Relaxed structures: Fm-3m Au(111) on Pm-3m ScPt3(111)

4 cells of Au(111) on 1 of ScPt3(111), with [1-10] along [10-1]; the film is strained by −3.4% and −3.4% in the plane and +4.5% along its normal. The learned potential PET-MAD placed the film on the substrate, for up to three pairs of terminations. DFT then relaxed up to 6 Å on each side of the interface, with the rest of the substrate held and the rest of the film rigid, and the same atoms of each slab alone.

The interface (Au20Pt18Sc6), relaxed in r2SCAN+rVV10:
44
Lattice="5.6193 0 0 -2.8096 4.8664 0 0 0 38.4" pbc="T T F"
Sc 2.806 1.625 7.282
Pt -0.002 1.657 7.312
Pt -1.38 4.043 7.311
Pt 1.377 4.044 7.311
Pt 1.407 0.816 9.592
Pt 4.212 0.815 9.591
Sc -0.001 3.246 9.553
Pt 2.809 3.245 9.591
Sc 0 0 11.863
Pt 2.81 0 11.863
Pt -1.405 2.433 11.863
Pt 1.405 2.433 11.863
Pt 0 1.622 14.157
Sc 2.81 1.622 14.157
Pt -1.405 4.055 14.157
Pt 1.405 4.055 14.157
Pt 1.415 0.81 16.438
Pt 4.21 0.813 16.433
Pt 2.815 3.235 16.438
Sc 0.006 3.24 16.474
Sc -2.805 4.862 18.65
Pt 2.818 0 18.724
Pt 1.415 2.426 18.725
Pt 4.217 2.424 18.725
Au 0.012 1.612 21.076
Au -1.394 4.046 21.07
Au 1.418 4.047 21.076
Au 2.821 1.613 21.158
Au 1.384 0.812 23.571
Au 4.202 0.812 23.573
Au -0.018 3.248 23.594
Au 2.792 3.252 23.571
Au 2.762 0.015 26.05
Au 5.572 0.015 26.05
Au 1.358 2.448 26.05
Au 4.167 2.448 26.05
Au -0.047 1.631 28.541
Au 2.763 1.631 28.541
Au -1.452 4.064 28.541
Au 1.358 4.064 28.541
Au 1.359 0.821 31.094
Au 4.169 0.821 31.094
Au -0.046 3.254 31.094
Au 2.764 3.254 31.094

The strained slab of Fm-3m Au(111) alone (Au20), relaxed in r2SCAN+rVV10:
20
Lattice="5.6193 0 0 -2.8096 4.8664 0 0 0 24" pbc="T T F"
Au -0.03 1.627 7.008
Au 2.78 1.627 7.008
Au -1.435 4.06 7.008
Au 1.375 4.06 7.008
Au 1.387 0.807 9.533
Au 4.197 0.807 9.533
Au -0.018 3.24 9.533
Au 2.792 3.24 9.533
Au 1.387 2.428 12.001
Au 4.197 2.428 12.001
Au -0.018 4.861 12.001
Au 2.792 4.861 12.001
Au -0.017 1.611 14.491
Au 2.792 1.611 14.491
Au -1.422 4.044 14.491
Au 1.387 4.044 14.491
Au 1.389 0.801 17.045
Au 4.198 0.801 17.045
Au -0.016 3.234 17.045
Au 2.794 3.234 17.045
